Relaxed structures: Pnma Pt3Ge2(100) on Aea2 Si2CN4(100)

2 cells of Pt3Ge2(100) on 3 of Si2CN4(100), with [01-1] along [01-3]; the film is strained by +1.3% and −4.2% in the plane and +2.6% along its normal. The learned potential PET-MAD placed the film on the substrate, for up to three pairs of terminations. DFT then relaxed up to 6 Å on each side of the interface, with the rest of the substrate held and the rest of the film rigid, and the same atoms of each slab alone.

The interface (21 C, 32 Ge, 84 N, 48 Pt and 42 Si atoms), relaxed in r2SCAN+rVV10:
227
Lattice="7.2527 6.9684 0 -7.2527 6.9684 0 0 0 43.2" pbc="T T F"
N -0.733 2.68 6.519
N -3.151 9.649 6.519
N 1.685 9.649 6.519
N -5.366 7.804 6.944
N -0.531 7.804 6.944
N 4.304 7.804 6.944
Si -2.223 2.332 7.012
N -4.987 5.424 7.005
N -0.152 5.425 7.005
N 4.683 5.424 7.005
C -5.122 6.603 6.975
C -0.287 6.603 6.975
C 4.548 6.603 6.975
Si -4.64 9.3 7.012
Si 0.195 9.3 7.012
Si -0.022 3.79 7.535
Si -2.439 10.758 7.535
Si 2.396 10.758 7.535
N -3.172 3.497 7.811
N 1.663 3.497 7.811
N -0.755 10.465 7.811
N -0.738 3.741 9.15
N -3.155 10.709 9.15
N 1.68 10.709 9.15
Si -2.417 4.102 9.269
Si 2.419 4.102 9.269
Si 0.001 11.07 9.269
N -2.688 5.763 9.452
N 2.147 5.763 9.452
N -0.27 12.732 9.452
C -2.635 6.93 9.752
C 2.201 6.93 9.752
C 7.036 6.93 9.752
N -0.228 1.131 10.038
N -2.646 8.1 10.038
N 2.189 8.1 10.038
Si 0.004 2.788 10.377
Si -2.413 9.756 10.377
Si 2.422 9.756 10.377
N -3.163 3.189 10.537
N 1.672 3.189 10.537
N -0.746 10.158 10.537
N -0.737 3.167 11.888
N -3.154 10.136 11.888
N 1.681 10.136 11.888
Si -2.412 2.816 12.043
Si 2.423 2.816 12.043
Si 0.005 9.784 12.043
N -5.109 8.164 12.427
N -0.274 8.164 12.427
N 4.561 8.164 12.427
C -5.077 6.968 12.568
C -0.242 6.968 12.568
C 4.593 6.968 12.568
N -5.109 5.772 12.709
N -0.274 5.772 12.709
N 4.561 5.772 12.709
Si 0.005 4.153 13.094
Si -2.412 11.121 13.094
Si 2.423 11.121 13.094
N -3.154 3.801 13.248
N 1.681 3.801 13.248
N -0.737 10.769 13.248
N -0.737 3.801 14.611
N -3.154 10.769 14.611
N 1.681 10.769 14.611
Si -2.412 4.153 14.766
Si 2.423 4.153 14.766
Si 0.005 11.121 14.766
N -2.692 5.772 15.15
N 2.144 5.772 15.15
N -0.274 12.741 15.15
C -2.66 6.968 15.292
C 2.175 6.968 15.292
C 7.01 6.968 15.292
N -0.274 1.196 15.433
N -2.692 8.164 15.433
N 2.144 8.164 15.433
Si 0.005 2.816 15.817
Si -2.412 9.784 15.817
Si 2.423 9.784 15.817
N -3.154 3.167 15.972
N 1.681 3.167 15.972
N -0.737 10.136 15.972
N -0.737 3.167 17.335
N -3.154 10.136 17.335
N 1.681 10.136 17.335
Si -2.412 2.816 17.489
Si 2.423 2.816 17.489
Si 0.005 9.784 17.489
N -5.109 8.164 17.874
N -0.274 8.164 17.874
N 4.561 8.164 17.874
C -5.077 6.968 18.015
C -0.242 6.968 18.015
C 4.593 6.968 18.015
N -5.109 5.772 18.156
N -0.274 5.772 18.156
N 4.561 5.772 18.156
Si 0.005 4.153 18.541
Si -2.412 11.121 18.541
Si 2.423 11.121 18.541
N -3.154 3.801 18.695
N 1.681 3.801 18.695
N -0.737 10.769 18.695
N 1.66 10.749 20.031
N -0.733 3.793 20.051
N -3.156 10.749 20.078
Si -2.399 4.207 20.191
Si 2.425 4.193 20.208
Si -0.007 11.147 20.205
N -2.656 5.86 20.531
N 2.198 5.856 20.497
N -0.243 12.797 20.56
C 2.187 7.017 20.808
C 7.035 7.001 20.84
C -2.679 7.016 20.875
N -0.248 1.205 21.137
N 2.122 8.18 21.137
N -2.756 8.17 21.24
Si 0.003 2.88 21.329
Si 2.43 9.847 21.278
N -3.148 3.207 21.376
Si -2.451 9.845 21.389
N -0.747 10.149 21.422
N 1.687 3.265 21.466
N 1.728 10.433 22.727
N -0.806 3.418 22.765
N -0.426 6.205 22.948
Si 0.08 10.079 22.943
N -3.159 10.4 22.915
Si -2.479 3.131 22.96
Si 2.358 3.234 23.084
N 4.574 6.119 23.154
N -4.991 6.269 23.174
C -0.228 7.345 23.261
C 4.587 7.301 23.344
C -5.118 7.431 23.428
N 4.555 8.497 23.622
Si -0.143 4.676 23.732
N -0.057 8.497 23.663
N -5.321 8.614 23.745
Si 2.38 11.609 23.836
N -0.566 11.298 23.89
Si -2.246 11.57 23.874
N -3.222 4.244 23.991
N 1.534 4.419 23.954
Pt -2.017 4.824 25.593
Pt 0.711 11.733 25.567
Pt 0.694 1.717 25.763
Pt 5.096 8.677 25.805
Pt 0.786 4.856 25.931
Pt 0.561 8.261 25.919
Pt -2.186 8.28 26.195
Pt -2.106 11.844 26.187
Ge 6.541 6.853 26.639
Ge 2.83 8.389 26.687
Ge -4.39 4.837 26.75
Ge 2.928 4.933 26.985
Ge -4.48 8.308 26.958
Ge -0.756 3.241 27.1
Ge -0.789 6.45 27.059
Ge -0.738 10.022 27.07
Pt -5.917 6.515 28.01
Pt 4.321 6.887 28.029
Pt -3.051 3.114 28.101
Pt -3.092 6.432 28.095
Pt 1.48 6.638 28.113
Pt 1.477 10.117 28.081
Pt 1.482 3.137 28.198
Pt -3.038 10.069 28.222
Pt -0.796 3.369 29.709
Pt -0.805 6.352 29.699
Pt 6.444 6.356 29.726
Pt -0.756 10.267 29.699
Ge 0.796 1.342 29.97
Ge 0.822 8.293 30.025
Ge -2.85 4.838 30.149
Ge -2.387 8.295 30.067
Ge 4.9 8.351 30.051
Ge 1.219 11.812 30.143
Ge 4.451 4.829 30.168
Ge 1.253 4.867 30.192
Pt -4.447 6.799 30.461
Pt 2.881 6.818 30.453
Pt 2.822 9.824 30.479
Pt 2.822 2.812 30.55
Pt -2.198 3.075 32.07
Pt 0.602 3.081 32.073
Pt -6.638 6.607 32.091
Pt -2.191 6.616 32.105
Pt 0.614 6.607 32.091
Pt 5.062 6.616 32.105
Pt -2.198 10.043 32.07
Pt 0.602 10.05 32.073
Ge 2.828 3.096 33.141
Ge 2.828 10.065 33.141
Ge -4.417 6.608 33.202
Ge 2.836 6.608 33.202
Ge -0.795 4.835 33.302
Ge -0.795 11.803 33.302
Ge -0.79 1.375 33.353
Ge -0.79 8.343 33.353
Pt 1.406 1.382 34.386
Pt -2.992 4.822 34.368
Pt 1.402 4.828 34.37
Pt 4.261 4.822 34.368
Pt -2.987 8.36 34.391
Pt 1.406 8.351 34.386
Pt 4.266 8.36 34.391
Pt 1.402 11.797 34.37
Pt -0.787 1.668 36.096
Pt -0.797 4.549 36.073
Pt -0.787 8.636 36.096
Pt -0.797 11.517 36.073
Ge -6.481 6.585 36.274
Ge -2.356 6.593 36.261
Ge 0.772 6.585 36.274
Ge 4.897 6.593 36.261
Ge -2.885 3.107 36.445
Ge 1.306 3.119 36.443
Ge -2.885 10.075 36.445
Ge 1.306 10.087 36.443
Pt -4.415 5.163 36.708
Pt 2.838 5.163 36.708
Pt -4.424 8.031 36.718
Pt 2.829 8.031 36.718

The strained slab of Pnma Pt3Ge2(100) alone (32 Ge and 48 Pt atoms), relaxed in r2SCAN+rVV10:
80
Lattice="7.2527 6.9684 0 -7.2527 6.9684 0 0 0 24" pbc="T T F"
Pt -2.151 4.861 6.632
Pt 0.552 4.867 6.632
Pt -2.151 11.836 6.631
Pt 0.552 11.842 6.631
Pt 0.568 1.351 6.772
Pt -2.165 8.328 6.77
Pt 0.567 8.322 6.771
Pt 5.086 8.325 6.772
Ge -4.427 4.858 7.353
Ge 2.826 4.857 7.353
Ge -4.425 8.329 7.59
Ge 2.827 8.329 7.59
Ge -0.797 3.142 7.713
Ge -0.802 6.561 7.744
Ge -0.798 10.115 7.71
Ge 6.45 6.562 7.75
Pt -3.077 3.187 8.818
Pt 1.48 3.186 8.814
Pt -5.776 6.516 8.84
Pt -3.079 6.511 8.834
Pt 1.474 6.516 8.839
Pt 4.171 6.511 8.835
Pt -3.075 10.157 8.817
Pt 1.478 10.156 8.813
Pt -0.798 3.324 10.342
Pt -0.798 10.294 10.343
Pt -0.804 6.381 10.374
Pt 6.449 6.381 10.373
Ge 0.804 1.364 10.713
Ge -2.402 8.338 10.708
Ge 0.803 8.333 10.711
Ge 4.85 8.337 10.71
Ge -2.826 4.851 10.873
Ge 1.228 4.855 10.867
Ge 4.426 4.852 10.874
Ge 1.228 11.824 10.867
Pt 2.823 2.868 11.175
Pt -4.419 6.845 11.195
Pt 2.832 6.845 11.195
Pt 2.822 9.837 11.175
Pt -2.204 3.071 12.745
Pt 0.595 3.077 12.748
Pt -2.204 10.039 12.745
Pt 0.595 10.046 12.748
Pt -6.645 6.603 12.766
Pt -2.197 6.612 12.78
Pt 0.608 6.603 12.766
Pt 5.056 6.612 12.78
Ge 2.822 3.092 13.816
Ge 2.822 10.061 13.816
Ge -4.423 6.604 13.877
Ge 2.829 6.604 13.877
Ge -0.796 1.371 14.028
Ge -0.801 4.831 13.977
Ge -0.796 8.339 14.028
Ge -0.801 11.799 13.977
Pt -2.998 4.818 15.043
Pt 1.396 4.824 15.045
Pt 4.255 4.818 15.043
Pt 1.396 11.793 15.045
Pt 1.4 1.378 15.062
Pt 1.4 8.346 15.062
Pt -2.993 8.356 15.066
Pt 4.259 8.356 15.066
Pt -0.803 4.545 16.748
Pt -0.803 11.513 16.748
Pt -0.794 1.664 16.771
Pt -0.794 8.632 16.771
Ge -6.487 6.581 16.949
Ge -2.362 6.589 16.936
Ge 0.765 6.581 16.949
Ge 4.891 6.589 16.936
Ge -2.891 3.102 17.12
Ge 1.299 3.114 17.118
Ge -2.891 10.071 17.12
Ge 1.299 10.083 17.118
Pt -4.421 5.159 17.383
Pt 2.831 5.159 17.383
Pt -4.43 8.027 17.393
Pt 2.823 8.027 17.393

The interface (21 C, 32 Ge, 84 N, 48 Pt and 42 Si atoms), relaxed in r2SCAN+rVV10:
227
Lattice="7.2527 6.9684 0 -7.2527 6.9684 0 0 0 43.2" pbc="T T F"
N -0.733 2.68 6.536
N -3.151 9.649 6.536
N 1.685 9.649 6.536
Si -2.223 2.332 7.029
N -4.987 5.424 7.022
N -0.152 5.425 7.022
N 4.683 5.424 7.022
C -5.122 6.603 6.992
C -0.287 6.603 6.992
C 4.548 6.603 6.992
N -5.366 7.804 6.961
N -0.531 7.804 6.961
N 4.304 7.804 6.961
Si -4.64 9.3 7.029
Si 0.195 9.3 7.029
Si -0.022 3.79 7.552
Si -2.439 10.758 7.552
Si 2.396 10.758 7.552
N -3.172 3.497 7.828
N 1.663 3.497 7.828
N -0.755 10.465 7.828
N -0.738 3.741 9.167
N -3.155 10.709 9.167
N 1.68 10.709 9.167
Si -2.417 4.102 9.286
Si 2.419 4.102 9.286
Si 0.001 11.07 9.286
N -2.688 5.763 9.47
N 2.147 5.763 9.47
N -0.27 12.732 9.47
C -2.635 6.93 9.769
C 2.201 6.93 9.769
C 7.036 6.93 9.769
N -0.228 1.131 10.055
N -2.646 8.1 10.055
N 2.189 8.1 10.055
Si 0.004 2.788 10.395
Si -2.413 9.756 10.395
Si 2.422 9.756 10.395
N -3.163 3.189 10.554
N 1.672 3.189 10.554
N -0.746 10.158 10.554
N -0.737 3.167 11.905
N -3.154 10.136 11.905
N 1.681 10.136 11.905
Si -2.412 2.816 12.06
Si 2.423 2.816 12.06
Si 0.005 9.784 12.06
N -5.109 8.164 12.444
N -0.274 8.164 12.444
N 4.561 8.164 12.444
C -5.077 6.968 12.585
C -0.242 6.968 12.585
C 4.593 6.968 12.585
N -5.109 5.772 12.727
N -0.274 5.772 12.727
N 4.561 5.772 12.727
Si 0.005 4.153 13.111
Si -2.412 11.121 13.111
Si 2.423 11.121 13.111
N -3.154 3.801 13.265
N 1.681 3.801 13.265
N -0.737 10.769 13.265
N -0.737 3.801 14.629
N -3.154 10.769 14.629
N 1.681 10.769 14.629
Si -2.412 4.153 14.783
Si 2.423 4.153 14.783
Si 0.005 11.121 14.783
N -2.692 5.772 15.168
N 2.144 5.772 15.168
N -0.274 12.741 15.168
C -2.66 6.968 15.309
C 2.175 6.968 15.309
C 7.01 6.968 15.309
N -0.274 1.196 15.45
N -2.692 8.164 15.45
N 2.144 8.164 15.45
Si 0.005 2.816 15.835
Si -2.412 9.784 15.835
Si 2.423 9.784 15.835
N -3.154 3.167 15.989
N 1.681 3.167 15.989
N -0.737 10.136 15.989
N -0.737 3.167 17.352
N -3.154 10.136 17.352
N 1.681 10.136 17.352
Si -2.412 2.816 17.506
Si 2.423 2.816 17.506
Si 0.005 9.784 17.506
N -5.109 8.164 17.891
N -0.274 8.164 17.891
N 4.561 8.164 17.891
C -5.077 6.968 18.032
C -0.242 6.968 18.032
C 4.593 6.968 18.032
N -5.109 5.772 18.173
N -0.274 5.772 18.173
N 4.561 5.772 18.173
Si 0.005 4.153 18.558
Si -2.412 11.121 18.558
Si 2.423 11.121 18.558
N -3.154 3.801 18.712
N 1.681 3.801 18.712
N -0.737 10.769 18.712
N -0.746 3.813 20.066
N -3.168 10.762 20.072
N 1.679 10.767 20.073
Si -2.407 4.215 20.221
Si 2.426 4.222 20.217
Si 0.012 11.183 20.199
N 2.265 5.897 20.438
N -0.16 12.846 20.445
N -2.67 5.867 20.521
C 7.096 7.042 20.737
C -2.659 7.032 20.834
C 2.246 7.05 20.773
N -0.212 1.24 21.04
N 2.184 8.208 21.116
N -2.7 8.197 21.154
Si 0.012 2.896 21.313
Si 2.437 9.871 21.333
Si -2.452 9.869 21.359
N -0.766 10.268 21.434
N -3.144 3.257 21.474
N 1.664 3.34 21.493
N 0.022 5.933 22.662
N -0.765 3.313 22.794
N 5.142 5.967 22.819
N 1.697 10.348 22.822
C -0.058 7.108 22.925
Si 0.049 9.898 22.904
N -3.203 10.399 22.854
Si -2.403 2.941 23.003
Si 2.364 3.129 23.084
C 4.953 7.116 23.101
N -4.76 6.047 23.205
N -0.202 8.259 23.249
C -4.921 7.243 23.338
N 4.733 8.249 23.537
N -5.112 8.426 23.502
Si -0.051 4.583 23.743
Si -2.236 11.489 23.805
Si 2.423 11.47 23.962
N -0.733 10.738 24.126
N 1.542 4.136 24.183
N -3.211 3.825 24.264
Pt -1.629 5.013 25.437
Pt 5.165 7.995 25.848
Pt -1.883 7.957 25.879
Ge -0.468 10.044 25.877
Pt 4.783 5.13 26.009
Ge 3.62 9.902 26.031
Pt 1.644 11.514 26.192
Ge -0.444 2.873 26.301
Pt 1.726 4.305 26.329
Ge 2.875 6.533 26.331
Ge -0.139 13.293 26.29
Ge -3.833 6.386 26.37
Pt 1.515 8.573 26.423
Ge -3.493 9.771 26.388
Ge 0.051 6.354 26.524
Pt -5.643 8.34 26.634
Pt -3.374 4.511 28.004
Pt -0.557 11.454 28.02
Pt -0.665 0.996 28.207
Pt -0.527 4.479 28.218
Pt 3.742 7.93 28.235
Pt -3.427 7.988 28.294
Pt -0.537 8.002 28.33
Pt 3.822 4.381 28.418
Ge 1.647 11.436 29.106
Ge 1.603 4.416 29.322
Ge -5.673 7.918 29.289
Ge -2.029 2.788 29.403
Ge -1.995 6.2 29.401
Ge 5.225 6.191 29.391
Ge 1.627 7.997 29.422
Ge -1.976 9.716 29.503
Pt -4.252 6.121 30.443
Pt 0.222 13.092 30.435
Pt 0.198 2.679 30.506
Pt 0.226 6.173 30.518
Pt 2.992 6.185 30.518
Pt 0.255 9.806 30.507
Pt 3.026 9.809 30.487
Pt -4.263 9.647 30.555
Pt -2.014 6.013 32.041
Pt 5.238 6.013 32.041
Pt -2.006 2.942 32.092
Pt -2.006 9.91 32.092
Ge -0.385 0.993 32.424
Ge -3.64 7.962 32.417
Ge -0.385 7.961 32.424
Ge 3.613 7.962 32.417
Ge -0.023 4.476 32.545
Ge -0.023 11.444 32.545
Ge -3.992 4.473 32.565
Ge 3.26 4.473 32.565
Pt 1.612 2.557 32.936
Pt -5.638 6.398 32.889
Pt 1.615 6.398 32.889
Pt 1.612 9.525 32.936
Pt -3.375 6.291 34.422
Pt -0.652 6.287 34.42
Pt 3.878 6.291 34.422
Pt -0.652 13.255 34.42
Pt -0.643 2.651 34.473
Pt -3.386 9.61 34.472
Pt -0.643 9.619 34.473
Pt 3.867 9.61 34.472
Ge -5.636 6.234 35.527
Ge 1.617 6.234 35.527
Ge 1.613 2.706 35.639
Ge 1.613 9.675 35.639
Ge -2.014 4.472 35.702
Ge -2.014 11.44 35.702
Ge -2.012 7.943 35.9
Ge 5.241 7.943 35.9
Pt -4.252 4.506 36.539
Pt 0.23 4.51 36.534
Pt 3 4.506 36.539
Pt 0.23 11.479 36.534
Pt 0.249 0.939 36.647
Pt 0.249 7.908 36.647
Pt -4.27 7.91 36.652
Pt 2.983 7.91 36.652

The strained slab of Pnma Pt3Ge2(100) alone (32 Ge and 48 Pt atoms), relaxed in r2SCAN+rVV10:
80
Lattice="7.2527 6.9684 0 -7.2527 6.9684 0 0 0 24" pbc="T T F"
Pt -2.017 4.744 6.655
Pt -2.016 7.694 6.658
Pt 5.237 7.694 6.658
Pt -2.017 11.712 6.655
Ge -0.471 2.73 6.902
Ge -3.562 9.699 6.898
Ge -0.471 9.698 6.902
Ge 3.691 9.699 6.898
Ge -4.078 6.221 7.041
Ge 0.046 6.221 7.039
Ge 3.175 6.221 7.041
Ge 0.046 13.19 7.039
Pt 1.61 4.173 7.184
Pt -5.642 8.255 7.221
Pt 1.611 8.255 7.221
Pt 1.61 11.141 7.184
Pt -0.584 1.002 8.987
Pt -3.464 4.461 8.967
Pt -0.57 4.463 8.967
Pt 3.789 4.461 8.967
Pt -3.447 7.973 8.987
Pt -0.584 7.971 8.987
Pt 3.806 7.973 8.987
Pt -0.57 11.431 8.967
Ge 1.608 4.461 10.026
Ge -5.64 7.969 10.042
Ge 1.612 7.969 10.042
Ge 1.608 11.43 10.026
Ge -2.018 6.195 10.147
Ge 5.234 6.195 10.147
Ge -2.016 2.751 10.181
Ge -2.016 9.719 10.181
Pt -4.262 6.207 11.226
Pt 0.224 6.212 11.227
Pt 2.991 6.207 11.226
Pt 0.224 13.18 11.227
Pt 0.222 2.735 11.256
Pt -4.252 9.709 11.261
Pt 0.222 9.703 11.256
Pt 3.001 9.709 11.261
Pt -2.012 2.933 12.829
Pt -2.02 6.004 12.778
Pt 5.233 6.004 12.778
Pt -2.012 9.901 12.829
Ge -0.39 0.983 13.161
Ge -3.646 7.953 13.154
Ge -0.39 7.952 13.161
Ge 3.607 7.953 13.154
Ge -3.998 4.464 13.302
Ge -0.029 4.467 13.283
Ge 3.255 4.464 13.302
Ge -0.029 11.435 13.283
Pt -5.644 6.389 13.626
Pt 1.609 6.389 13.626
Pt 1.607 2.547 13.673
Pt 1.606 9.516 13.673
Pt -0.649 2.642 15.21
Pt -3.38 6.282 15.16
Pt -0.657 6.277 15.157
Pt 3.872 6.282 15.16
Pt -3.391 9.601 15.209
Pt -0.649 9.61 15.21
Pt 3.861 9.601 15.209
Pt -0.657 13.246 15.157
Ge -5.641 6.225 16.264
Ge 1.611 6.225 16.264
Ge 1.608 2.697 16.377
Ge -2.02 4.463 16.44
Ge 1.608 9.665 16.377
Ge -2.02 11.431 16.44
Ge -2.017 7.933 16.637
Ge 5.235 7.933 16.637
Pt -4.258 4.497 17.276
Pt 0.224 4.501 17.271
Pt 2.995 4.497 17.276
Pt 0.224 11.469 17.271
Pt 0.243 0.93 17.384
Pt -4.275 7.901 17.389
Pt 0.243 7.899 17.384
Pt 2.977 7.901 17.389
